Relaxed point defects in Bi2W2O9 (Pbcn)

Each is one defect in a periodic cell, named by the atoms that it adds and removes. Nearby atoms may have rearranged, and its site needn't be the most stable one. Unless it was free, the lattice is the bulk crystal's, which may come from another functional.

Bi in place of one W atom (Bi33O144W31, charge -1), loosely relaxed in r2SCAN:
208
Lattice="0 0 10.9158 0 -10.8713 5.4579 23.8416 0 0" pbc="T T T"
Bi 19.155 -1.477 0.748
W 13.752 -1.384 0.915
O 15.542 -0.972 1.249
O 11.929 -1.681 1.357
O 8.305 -0.986 1.521
W 10.096 -1.38 1.823
Bi 4.616 -1.465 2.035
O 17.87 -2.663 2.257
O 22.258 -2.478 2.321
O 21.711 -5.262 2.694
O 14.029 -2.537 2.704
O 9.838 -2.896 2.76
O 2.322 -0.393 2.756
O 1.573 -3.022 3.107
O 10.373 -0.238 3.147
O 10.38 -5.676 3.151
O 5.963 -5.493 3.199
O 5.973 -2.775 3.224
O 5.943 -0.044 3.221
Bi 16.609 -6.685 3.47
Bi 19.165 -3.963 3.474
Bi 16.608 -1.242 3.478
W 22 -6.77 3.64
W 13.754 -4.052 3.64
W 22.008 -1.331 3.645
O 20.206 -7.177 3.959
O 15.545 -4.456 3.952
O 20.219 -1.764 3.989
O 0.007 -1.019 4.038
O 23.831 -6.457 4.057
O 11.933 -3.749 4.108
O 3.614 -7.16 4.231
O 8.317 -4.453 4.212
O 3.661 -1.821 4.286
W 1.829 -6.725 4.502
W 10.102 -4.051 4.548
W 1.844 -1.316 4.492
Bi 4.683 -9.39 4.749
Bi 7.244 -6.667 4.704
Bi 4.67 -3.951 4.719
Bi 7.226 -1.247 4.709
O 17.873 -8.21 4.982
O 17.88 -5.492 4.983
O 17.868 -2.773 4.984
O 17.887 -0.057 4.984
O 22.261 -8.362 5.076
O 13.506 -5.663 5.05
O 22.28 -2.932 5.059
O 13.505 -0.228 5.051
O 14.045 -8.321 5.425
O 21.709 -5.59 5.404
O 2.111 -5.21 5.432
O 14.047 -2.884 5.425
O 21.742 -0.169 5.423
O 9.814 -7.989 5.5
O 9.816 -2.551 5.497
O 1.557 -2.49 5.819
O 5.955 -10.824 5.934
O 10.347 -10.647 5.87
O 6.002 -8.083 5.941
O 1.495 -7.813 5.878
O 5.981 -5.373 5.943
O 10.355 -5.208 5.869
O 5.977 -2.665 5.945
Bi 16.611 -9.629 6.209
Bi 19.152 -6.906 6.208
Bi 16.604 -4.192 6.206
Bi 19.163 -1.482 6.201
W 21.98 -9.54 6.375
W 13.752 -6.82 6.372
W 22.011 -4.1 6.367
W 13.752 -1.384 6.373
O 20.195 -9.097 6.724
O 15.542 -6.413 6.709
O 20.216 -3.679 6.697
O 15.542 -0.974 6.709
O 23.727 -10.049 6.808
O 11.93 -7.119 6.812
O 23.825 -4.419 6.795
O 11.928 -1.683 6.813
O 3.823 -9.101 7.003
O 8.318 -6.41 6.973
O 3.613 -3.683 6.955
O 8.307 -0.989 6.968
Bi 1.824 -9.537 7.208
W 1.815 -4.087 7.24
W 10.101 -6.815 7.284
W 10.097 -1.382 7.28
Bi 7.227 -9.631 7.436
Bi 7.241 -4.178 7.44
Bi 4.671 -1.475 7.428
Bi 4.686 -6.91 7.451
O 17.893 -10.819 7.708
O 17.866 -8.098 7.711
O 17.884 -5.384 7.709
O 17.865 -2.671 7.708
O 13.484 -10.628 7.773
O 22.317 -7.926 7.79
O 13.486 -5.193 7.773
O 22.284 -2.483 7.782
O 21.712 -5.263 8.138
O 21.651 -10.702 8.169
O 9.833 -8.331 8.22
O 14.024 -7.972 8.164
O 2.087 -5.591 8.179
O 9.837 -2.896 8.22
O 14.029 -2.537 8.163
O 2.08 -0.213 8.163
O 10.379 -5.674 8.609
O 1.506 -2.938 8.565
O 10.369 -0.237 8.603
O 6 -8.184 8.68
O 5.983 -5.48 8.678
O 5.963 -2.77 8.658
O 5.951 -0.063 8.665
O 1.448 -8.304 8.788
Bi 19.178 -9.386 8.931
Bi 16.603 -6.684 8.936
Bi 19.165 -3.963 8.925
Bi 16.604 -1.248 8.934
W 13.752 -9.488 9.099
W 22.036 -6.76 9.098
W 13.756 -4.052 9.099
W 21.993 -1.335 9.097
O 15.545 -9.889 9.409
O 20.223 -7.192 9.419
O 15.547 -4.456 9.412
O 20.196 -1.749 9.38
O 11.929 -9.188 9.568
O 23.786 -6.391 9.626
O 11.934 -3.749 9.567
O 3.59 -1.816 9.616
O 23.815 -1.023 9.588
O 8.312 -9.897 9.67
O 3.655 -7.115 9.717
O 8.319 -4.455 9.681
W 1.814 -1.371 9.949
W 10.097 -9.488 10.007
W 1.823 -6.843 9.984
W 10.104 -4.05 10.012
Bi 4.688 -9.386 10.15
Bi 7.244 -6.68 10.165
Bi 4.668 -3.987 10.169
Bi 7.204 -1.272 10.169
O 17.872 -8.207 10.438
O 17.893 -5.493 10.437
O 17.873 -2.776 10.439
O 17.887 -0.055 10.438
O 22.262 -8.374 10.515
O 13.505 -5.664 10.508
O 22.231 -2.926 10.518
O 13.502 -0.229 10.508
O 21.622 -0.139 10.849
O 2.104 -10.701 10.926
O 14.045 -8.321 10.883
O 21.653 -5.581 10.88
O 2.078 -5.242 10.894
O 14.048 -2.884 10.884
O 9.812 -7.988 10.957
O 9.818 -2.55 10.958
O 10.348 -10.646 11.327
O 10.361 -5.208 11.33
O 1.566 -2.47 11.314
O 5.954 -10.812 11.387
O 5.982 -8.107 11.396
O 1.609 -7.866 11.421
O 5.957 -5.4 11.405
O 5.96 -2.687 11.382
Bi 19.18 -6.918 11.639
Bi 16.615 -9.628 11.667
Bi 16.616 -4.197 11.667
W 22.02 -9.535 11.827
W 13.752 -6.821 11.83
W 21.991 -4.096 11.832
O 20.218 -9.136 12.153
O 15.543 -6.412 12.164
O 20.197 -3.677 12.184
O 0.002 -9.812 12.268
O 11.929 -7.121 12.27
O 23.809 -4.403 12.252
O 3.634 -9.161 12.422
O 8.317 -6.409 12.43
O 3.619 -3.711 12.395
W 1.839 -9.533 12.733
W 10.099 -6.815 12.741
W 1.825 -4.142 12.67
Bi 7.231 -9.628 12.908
Bi 4.701 -6.91 12.886
Bi 7.222 -4.173 12.892
O 17.886 -10.819 13.171
O 13.483 -10.629 13.23
O 17.874 -8.106 13.165
O 22.259 -7.924 13.239
O 17.89 -5.383 13.168
O 13.485 -5.194 13.23
O 21.736 -10.696 13.607
O 14.026 -7.973 13.621
O 2.093 -5.667 13.618
O 9.831 -8.331 13.677
O 1.584 -8.44 14.105
O 5.985 -8.197 14.126
Bi 19.162 -9.397 14.386
W 13.75 -9.489 14.557
O 15.542 -9.894 14.871
O 11.927 -9.189 15.024
O 8.31 -9.894 15.132
W 10.093 -9.489 15.465
O 2.21 -10.684 16.271

Bi in place of one W atom (Bi33O144W31, charge -2, atomic moments summing to 0.9 μB), loosely relaxed in r2SCAN:
208
Lattice="0 0 10.9158 0 -10.8713 5.4579 23.8416 0 0" pbc="T T T"
Bi 19.162 -1.476 0.742
W 13.757 -1.383 0.914
O 15.546 -0.971 1.247
O 11.936 -1.68 1.358
O 8.311 -0.994 1.533
W 10.101 -1.38 1.828
Bi 4.592 -1.476 2.062
O 17.872 -2.661 2.259
O 22.248 -2.475 2.323
O 21.686 -5.259 2.685
O 14.033 -2.536 2.703
O 9.852 -2.897 2.764
O 2.356 -0.48 2.779
O 1.569 -3.046 3.117
O 10.391 -5.677 3.158
O 5.967 -5.496 3.197
O 5.977 -2.781 3.235
O 10.381 -0.238 3.153
O 5.944 -0.045 3.233
Bi 16.615 -6.686 3.473
Bi 19.172 -3.963 3.472
Bi 16.618 -1.24 3.485
W 21.996 -6.765 3.633
W 13.759 -4.051 3.638
W 22 -1.327 3.646
O 15.548 -4.455 3.95
O 20.193 -7.171 3.957
O 23.821 -6.432 4.005
O 20.216 -1.78 4.008
O 0.001 -1.018 4.031
O 11.94 -3.748 4.111
O 3.613 -7.155 4.245
O 8.326 -4.444 4.213
O 3.684 -1.848 4.338
W 1.823 -6.704 4.488
W 1.849 -1.321 4.481
W 10.107 -4.051 4.552
Bi 7.249 -6.671 4.693
Bi 4.66 -3.956 4.732
Bi 7.22 -1.257 4.712
Bi 4.664 -9.384 4.796
O 17.873 -8.209 4.983
O 13.509 -5.663 5.049
O 17.878 -5.493 4.984
O 17.868 -2.774 4.986
O 13.509 -0.228 5.049
O 17.887 -0.062 4.99
O 22.256 -8.347 5.064
O 22.282 -2.931 5.062
O 14.047 -8.321 5.424
O 21.702 -5.589 5.394
O 2.115 -5.169 5.395
O 14.052 -2.883 5.424
O 21.741 -0.163 5.416
O 9.821 -7.992 5.506
O 9.826 -2.551 5.502
O 1.56 -2.496 5.82
O 5.96 -10.831 5.937
O 10.351 -10.649 5.876
O 6.038 -8.076 5.94
O 1.439 -7.719 5.871
O 5.996 -5.376 5.944
O 10.361 -5.209 5.874
O 5.984 -2.674 5.955
Bi 16.618 -9.628 6.215
Bi 19.162 -6.911 6.207
Bi 16.61 -4.193 6.211
Bi 19.168 -1.484 6.2
W 21.954 -9.545 6.349
W 13.756 -6.82 6.371
W 22.01 -4.103 6.364
W 13.757 -1.383 6.373
O 20.158 -9.082 6.746
O 15.543 -6.415 6.709
O 20.21 -3.678 6.694
O 15.544 -0.974 6.711
O 23.617 -10.123 6.79
O 11.935 -7.119 6.813
O 23.817 -4.436 6.781
O 11.935 -1.684 6.815
O 3.898 -9.087 6.997
O 8.329 -6.412 6.98
O 3.622 -3.692 6.963
O 8.314 -0.996 6.973
Bi 1.807 -9.55 7.228
W 1.815 -4.093 7.22
W 10.105 -6.815 7.29
W 10.101 -1.384 7.285
Bi 7.222 -9.639 7.433
Bi 4.688 -6.93 7.448
Bi 7.239 -4.181 7.437
Bi 4.66 -1.486 7.431
O 17.9 -10.82 7.708
O 17.858 -8.093 7.713
O 17.882 -5.382 7.711
O 17.864 -2.672 7.707
O 13.488 -10.627 7.771
O 22.318 -7.923 7.788
O 13.489 -5.192 7.772
O 22.283 -2.489 7.779
O 21.701 -5.26 8.131
O 2.067 -0.231 8.123
O 21.59 -10.712 8.17
O 9.84 -8.332 8.227
O 14.026 -7.971 8.163
O 2.083 -5.595 8.167
O 9.847 -2.898 8.226
O 14.032 -2.536 8.162
O 1.482 -2.95 8.544
O 10.387 -5.675 8.616
O 10.374 -0.239 8.608
O 6.016 -8.181 8.692
O 5.995 -5.483 8.685
O 5.96 -2.78 8.661
O 5.952 -0.08 8.663
Bi 19.199 -9.375 8.912
O 1.44 -8.256 8.86
Bi 16.608 -6.685 8.944
Bi 19.173 -3.962 8.92
Bi 16.61 -1.247 8.936
W 13.756 -9.488 9.099
W 22.043 -6.753 9.095
W 13.76 -4.052 9.099
W 21.983 -1.334 9.088
O 15.548 -9.887 9.407
O 20.22 -7.19 9.421
O 15.55 -4.452 9.413
O 20.182 -1.765 9.353
O 11.934 -9.189 9.571
O 23.768 -6.359 9.643
O 11.941 -3.748 9.569
O 3.583 -1.865 9.581
O 23.797 -1.02 9.585
O 8.321 -9.899 9.678
O 3.669 -7.089 9.742
O 8.328 -4.452 9.693
W 1.81 -1.386 9.925
W 10.1 -9.49 10.013
W 1.831 -6.841 9.997
W 10.11 -4.051 10.019
Bi 4.693 -9.388 10.155
Bi 7.242 -6.683 10.163
Bi 4.653 -3.999 10.169
Bi 7.188 -1.287 10.163
O 17.868 -8.199 10.44
O 17.896 -5.49 10.44
O 17.873 -2.774 10.438
O 17.891 -0.052 10.437
O 22.259 -8.367 10.51
O 13.508 -5.664 10.507
O 22.215 -2.913 10.522
O 13.505 -0.229 10.506
O 21.531 -0.121 10.802
O 2.094 -10.692 10.905
O 14.05 -8.32 10.883
O 21.632 -5.57 10.876
O 2.072 -5.191 10.881
O 14.052 -2.883 10.883
O 9.819 -7.99 10.964
O 9.828 -2.55 10.964
O 10.356 -10.647 11.334
O 10.37 -5.208 11.338
O 1.564 -2.458 11.316
O 5.954 -10.813 11.387
O 5.986 -8.113 11.401
O 5.957 -5.411 11.412
O 5.957 -2.7 11.38
O 1.627 -7.824 11.468
Bi 19.189 -6.919 11.629
Bi 16.624 -9.623 11.668
Bi 16.623 -4.193 11.672
W 22.018 -9.529 11.822
W 13.756 -6.82 11.83
W 21.983 -4.09 11.833
O 20.212 -9.135 12.145
O 15.545 -6.411 12.164
O 20.185 -3.667 12.187
O 0 -9.795 12.259
O 11.935 -7.123 12.271
O 23.793 -4.395 12.252
O 3.639 -9.173 12.418
O 8.326 -6.408 12.441
O 3.624 -3.693 12.403
W 1.842 -9.531 12.729
W 10.104 -6.815 12.747
W 1.825 -4.138 12.653
Bi 7.221 -9.632 12.916
Bi 4.701 -6.916 12.896
Bi 7.211 -4.169 12.884
O 17.888 -10.816 13.175
O 13.484 -10.628 13.229
O 17.875 -8.105 13.166
O 22.243 -7.924 13.232
O 17.89 -5.381 13.169
O 13.486 -5.192 13.228
O 21.73 -10.701 13.587
O 14.029 -7.973 13.621
O 2.102 -5.67 13.58
O 9.838 -8.331 13.684
O 1.594 -8.456 14.118
O 5.992 -8.194 14.129
Bi 19.167 -9.391 14.385
W 13.753 -9.489 14.557
O 15.544 -9.893 14.87
O 11.932 -9.191 15.026
O 8.316 -9.894 15.137
W 10.095 -9.491 15.47
O 2.246 -10.711 16.191

W in place of one O atom (Bi32O143W33, charge +2), loosely relaxed in r2SCAN:
208
Lattice="0 0 10.9158 0 -10.8713 5.4579 23.8416 0 0" pbc="T T T"
O 22.482 -0.278 0.143
W 13.752 -1.385 0.937
Bi 19.158 -1.386 0.904
O 15.547 -0.995 1.289
O 11.921 -1.677 1.353
W 0.003 -0.859 1.359
O 8.293 -0.996 1.472
Bi 4.678 -1.377 1.816
W 10.089 -1.38 1.796
O 22.71 -2.246 2.193
O 17.789 -2.703 2.331
O 1.359 -0.269 2.599
O 21.756 -5.316 2.671
O 9.817 -2.891 2.741
O 14.025 -2.545 2.728
O 2.184 -5.513 2.792
O 10.328 -5.655 3.108
O 1.603 -2.945 3.118
O 5.959 -2.753 3.125
O 10.344 -0.227 3.113
O 5.993 -0.009 3.115
O 5.936 -5.469 3.161
Bi 16.584 -6.688 3.514
Bi 19.148 -3.921 3.541
O 20.248 -1.538 3.489
Bi 16.526 -1.263 3.531
W 21.983 -6.76 3.745
W 13.749 -4.051 3.677
O 3.608 -1.427 3.887
O 20.192 -7.159 4.031
O 15.561 -4.444 4.019
W 21.988 -1.357 3.997
O 0.031 -6.57 4.064
O 11.926 -3.759 4.103
O 3.679 -7.146 4.224
O 8.284 -4.449 4.204
W 1.871 -6.764 4.315
W 10.082 -4.05 4.521
W 1.864 -1.368 4.515
O 0.013 -1.337 4.479
Bi 4.74 -4.01 4.61
Bi 7.244 -1.245 4.56
Bi 7.276 -6.669 4.657
O 17.881 -5.475 5.049
O 21.904 -2.912 5.049
O 17.858 -8.187 5.06
O 13.511 -5.654 5.088
O 17.859 -2.726 5.051
O 13.502 -0.22 5.086
O 17.875 -0.045 5.082
O 22.269 -8.398 5.163
O 21.671 -0.095 5.333
O 14.051 -8.309 5.442
O 21.873 -5.619 5.384
O 1.386 -10.734 5.515
O 9.78 -7.99 5.472
O 14.051 -2.881 5.45
O 9.806 -2.553 5.473
O 2.011 -5.357 5.562
O 6.041 -10.782 5.816
O 10.316 -10.653 5.828
O 1.622 -8.02 5.81
O 10.337 -5.218 5.832
O 5.968 -2.652 5.83
O 5.967 -8.107 5.877
O 5.962 -5.386 5.867
O 2.014 -2.537 5.855
Bi 16.551 -4.182 6.227
Bi 16.577 -9.585 6.289
Bi 19.099 -6.813 6.276
W 13.749 -6.819 6.4
Bi 19.055 -1.458 6.387
W 13.75 -1.381 6.402
W 22.075 -9.398 6.638
W 21.917 -4.206 6.564
O 20.303 -9.697 6.655
O 15.551 -6.398 6.743
O 20.078 -4.02 6.663
O 15.544 -0.978 6.749
O 11.919 -7.124 6.811
O 0.008 -4.031 6.816
O 11.92 -1.686 6.809
O 8.286 -6.398 6.924
O 8.295 -0.978 6.932
O 3.534 -9.705 7.012
W 1.767 -9.397 7.017
O 3.759 -4 6.973
W 1.917 -4.181 7.084
W 10.088 -6.814 7.247
W 10.091 -1.377 7.248
Bi 4.786 -1.439 7.256
Bi 7.278 -9.581 7.361
Bi 4.753 -6.804 7.358
Bi 7.295 -4.167 7.428
O 17.803 -10.792 7.827
O 13.506 -10.641 7.811
O 17.875 -8.119 7.766
O 17.878 -5.397 7.776
O 13.482 -5.206 7.805
O 17.87 -2.664 7.814
O 21.827 -2.572 7.791
O 17.894 0 7.786
O 22.24 -8.041 7.853
O 22.448 -10.758 8.139
O 21.852 -5.357 8.093
O 9.809 -8.32 8.193
O 14.041 -7.978 8.181
O 9.813 -2.894 8.188
O 14.014 -2.54 8.184
O 1.964 -5.564 8.298
O 2.162 -0.072 8.307
O 1.578 -8.372 8.48
O 5.992 -8.177 8.584
O 10.345 -5.664 8.565
O 5.96 -5.465 8.595
O 1.945 -2.876 8.59
O 5.98 -2.711 8.595
O 10.366 -0.233 8.569
O 5.97 -0.034 8.563
Bi 16.562 -6.682 8.981
Bi 19.095 -4.026 9.04
W 13.749 -9.487 9.13
Bi 19.054 -9.437 9.1
W 13.761 -4.056 9.121
W 21.977 -1.388 9.126
Bi 16.59 -1.249 9.075
O 23.824 -1.31 9.153
O 20.16 -7.145 9.413
W 21.968 -6.776 9.354
O 15.559 -4.45 9.41
O 15.542 -9.88 9.491
O 11.921 -9.185 9.551
O 3.653 -7.158 9.611
O 23.816 -6.584 9.605
O 8.281 -4.438 9.606
O 11.917 -3.76 9.57
W 1.854 -1.334 9.633
O 8.295 -9.885 9.652
O 20.23 -1.417 9.753
W 1.865 -6.743 9.868
W 10.088 -9.485 9.98
Bi 4.708 -9.409 10.047
W 10.094 -4.045 9.968
Bi 7.248 -6.674 10.128
Bi 4.681 -3.908 10.114
Bi 7.307 -1.255 10.104
O 3.591 -1.516 10.16
O 17.815 -8.217 10.515
O 13.532 -5.642 10.546
O 17.903 -5.477 10.481
O 22.234 -2.944 10.5
O 17.886 -2.765 10.522
O 13.52 -0.214 10.541
O 17.849 -0.019 10.53
O 22.168 -8.293 10.626
O 21.66 -5.499 10.847
O 2.115 -10.717 10.935
O 14.026 -8.311 10.908
O 9.805 -7.985 10.929
O 14.047 -2.879 10.896
O 9.799 -2.556 10.929
O 2.105 -5.302 10.99
O 5.951 -10.864 11.315
O 10.339 -10.645 11.297
O 5.991 -8.118 11.315
O 1.645 -7.972 11.262
O 5.909 -5.385 11.336
O 10.303 -5.216 11.282
O 6.048 -2.69 11.313
O 1.131 -2.232 11.418
Bi 16.618 -4.169 11.732
Bi 16.536 -9.651 11.751
Bi 19.116 -6.953 11.764
W 13.757 -6.811 11.861
W 22.037 -4.05 11.912
W 21.987 -9.462 12.016
O 20.151 -9.175 12.204
O 15.563 -6.437 12.204
O 3.545 -3.551 12.23
O 23.835 -9.848 12.276
O 11.92 -7.083 12.268
O 0 -4.475 12.277
O 20.312 -3.563 12.34
O 3.697 -9.195 12.375
O 8.274 -6.438 12.385
W 1.854 -9.4 12.524
W 1.818 -4.07 12.639
W 10.081 -6.807 12.702
Bi 7.316 -9.641 12.811
Bi 4.722 -6.94 12.801
Bi 7.228 -4.159 12.832
O 17.849 -8.128 13.245
O 17.924 -5.394 13.225
O 13.479 -10.634 13.258
O 22.21 -7.982 13.316
O 13.518 -5.204 13.273
O 21.715 -10.747 13.587
O 9.836 -8.323 13.643
O 14.015 -7.973 13.641
O 1.655 -8.276 13.934
O 6.031 -8.207 14.047
Bi 19.14 -9.42 14.508
W 13.754 -9.489 14.578
O 15.55 -9.885 14.876
O 8.306 -9.882 15.041
O 11.922 -9.185 15.036
W 10.095 -9.483 15.43
Bi 4.786 -9.426 15.456

W in place of one O atom (Bi32O143W33, charge +4), loosely relaxed in r2SCAN:
208
Lattice="0 0 10.9158 0 -10.8713 5.4579 23.8416 0 0" pbc="T T T"
O 22.13 -0.099 0.089
W 13.755 -1.376 0.942
Bi 19.11 -1.397 0.947
W 23.696 -0.754 0.977
O 15.553 -0.988 1.287
O 11.924 -1.684 1.356
O 8.301 -1.01 1.476
Bi 4.737 -1.454 1.824
W 10.101 -1.399 1.806
O 22.741 -2.156 2.044
O 17.826 -2.661 2.329
O 1.311 -0.342 2.426
O 21.879 -5.263 2.645
O 9.817 -2.91 2.748
O 14.021 -2.531 2.734
O 10.331 -5.675 3.113
O 5.982 -2.789 3.128
O 10.353 -0.245 3.123
O 5.997 -0.049 3.13
O 5.935 -5.497 3.172
O 1.578 -3.05 3.181
O 20.287 -1.428 3.35
Bi 16.553 -6.656 3.541
Bi 19.136 -3.928 3.571
Bi 16.53 -1.238 3.552
W 21.961 -6.719 3.729
W 13.747 -4.039 3.677
O 3.566 -1.436 3.815
O 20.179 -7.055 3.913
W 22.001 -1.296 3.922
O 15.566 -4.42 4.014
O 3.602 -7.244 4.128
O 0.054 -6.537 4.085
O 11.925 -3.764 4.11
O 8.286 -4.473 4.208
W 1.829 -6.831 4.45
O 0.042 -1.271 4.386
W 10.087 -4.068 4.529
W 1.865 -1.355 4.526
Bi 4.796 -4.041 4.582
Bi 7.303 -1.263 4.604
Bi 7.308 -6.706 4.689
O 21.905 -2.822 4.966
O 17.821 -8.156 5.067
O 13.521 -5.642 5.092
O 17.867 -5.441 5.062
O 17.857 -2.688 5.056
O 13.508 -0.213 5.088
O 17.861 -0.007 5.076
O 22.202 -8.276 5.165
O 21.705 -0.012 5.213
O 21.833 -5.527 5.339
O 1.468 -10.702 5.421
O 14.062 -8.298 5.447
O 9.793 -8.004 5.479
O 2.132 -5.372 5.512
O 14.054 -2.872 5.453
O 9.805 -2.571 5.481
O 6.061 -10.834 5.827
O 10.325 -10.668 5.836
O 1.566 -8.048 5.826
O 10.338 -5.234 5.839
O 5.998 -2.686 5.836
O 5.986 -8.149 5.877
O 5.975 -5.413 5.877
O 2.027 -2.517 5.856
O 5.972 -0.021 5.865
Bi 16.532 -4.141 6.229
Bi 16.539 -9.587 6.282
Bi 19.038 -6.813 6.336
W 13.76 -6.808 6.403
W 13.753 -1.372 6.403
Bi 19.037 -1.411 6.415
W 21.944 -4.146 6.543
O 0.065 -4.056 6.646
O 20.179 -9.396 6.729
W 21.953 -9.252 6.66
O 15.56 -6.385 6.748
O 20.149 -3.831 6.718
O 15.548 -0.968 6.747
O 11.931 -7.125 6.817
O 11.925 -1.694 6.816
O 8.291 -6.433 6.925
O 8.305 -0.99 6.922
O 3.539 -9.675 7.083
W 1.768 -9.532 7.108
W 1.892 -4.213 7.131
O 3.704 -3.938 7.103
W 10.106 -6.837 7.253
Bi 4.829 -1.487 7.277
W 10.105 -1.395 7.257
Bi 7.304 -9.632 7.362
Bi 4.773 -6.864 7.373
Bi 7.346 -4.218 7.43
O 17.838 -10.802 7.807
O 13.51 -10.631 7.811
O 17.824 -8.095 7.783
O 17.871 -5.37 7.784
O 13.503 -5.199 7.818
O 17.842 -2.642 7.81
O 22.126 -2.515 7.767
O 22.268 -7.947 7.871
O 22.493 -10.694 7.959
O 21.929 -5.256 8.07
O 9.824 -8.341 8.198
O 14.05 -7.969 8.187
O 1.879 -5.635 8.175
O 9.809 -2.908 8.197
O 14.018 -2.531 8.19
O 1.94 -0.256 8.252
O 1.482 -8.479 8.501
O 5.994 -8.229 8.59
O 10.351 -5.681 8.568
O 5.985 -5.51 8.612
O 1.714 -2.958 8.645
O 6.029 -2.764 8.601
O 10.368 -0.25 8.577
O 6.003 -0.064 8.576
Bi 16.526 -6.651 8.992
W 13.752 -9.478 9.13
Bi 19.03 -9.4 9.113
W 13.757 -4.042 9.131
Bi 19.079 -3.98 9.058
W 21.915 -1.355 9.109
Bi 16.551 -1.227 9.068
O 20.166 -7.023 9.298
W 21.952 -6.674 9.377
O 15.566 -4.423 9.449
O 20.132 -1.407 9.441
O 15.552 -9.877 9.484
O 3.584 -7.208 9.493
O 11.931 -9.187 9.56
O 0.002 -6.566 9.622
O 8.292 -4.482 9.617
O 11.919 -3.761 9.572
O 8.301 -9.904 9.661
W 1.891 -1.502 9.77
O 23.712 -1.314 9.843
Bi 4.748 -9.468 10.027
W 10.101 -9.504 9.987
W 1.838 -6.825 9.98
W 10.1 -4.069 9.978
O 3.662 -1.543 9.975
Bi 4.8 -4.025 10.093
Bi 7.35 -1.296 10.12
Bi 7.305 -6.747 10.165
O 17.799 -8.167 10.529
O 17.889 -5.445 10.512
O 21.972 -2.906 10.486
O 17.863 -2.741 10.532
O 13.521 -0.209 10.545
O 22.094 -8.182 10.632
O 13.532 -5.639 10.551
O 2.147 -10.704 10.895
O 14.049 -8.303 10.91
O 9.814 -8.001 10.933
O 21.688 -5.448 10.858
O 2.161 -5.331 10.902
O 14.045 -2.874 10.906
O 9.794 -2.58 10.939
O 10.352 -10.66 11.303
O 5.983 -8.164 11.321
O 1.692 -7.992 11.316
O 5.964 -5.444 11.345
O 10.32 -5.236 11.29
O 6.097 -2.751 11.312
O 1.438 -2.254 11.458
Bi 16.502 -9.615 11.738
Bi 16.568 -4.145 11.725
Bi 19.059 -6.887 11.812
W 13.767 -6.804 11.865
W 22.032 -3.98 11.937
W 21.983 -9.388 11.995
O 0.017 -9.804 12.121
O 0.064 -4.37 12.12
O 20.166 -9.259 12.231
O 15.57 -6.412 12.206
O 11.933 -7.1 12.277
O 3.58 -3.666 12.315
O 8.285 -6.468 12.38
O 20.3 -3.581 12.424
O 3.622 -9.263 12.519
W 1.811 -9.561 12.686
W 10.104 -6.831 12.71
W 1.841 -4.117 12.721
Bi 7.346 -9.663 12.826
Bi 4.719 -6.979 12.826
Bi 7.285 -4.214 12.846
O 17.923 -5.374 13.24
O 17.862 -10.833 13.252
O 13.489 -10.626 13.262
O 17.827 -8.1 13.253
O 22.241 -7.965 13.304
O 13.521 -5.196 13.275
O 21.911 -10.726 13.553
O 9.846 -8.345 13.648
O 14.033 -7.965 13.646
O 2.121 -5.649 13.655
O 1.509 -8.447 14.024
O 6.035 -8.235 14.055
Bi 19.082 -9.409 14.527
W 13.754 -9.479 14.582
O 15.552 -9.876 14.898
O 11.929 -9.186 15.039
O 8.313 -9.895 15.054
W 10.104 -9.499 15.439
Bi 4.833 -9.483 15.452
O 17.842 -10.868 15.985
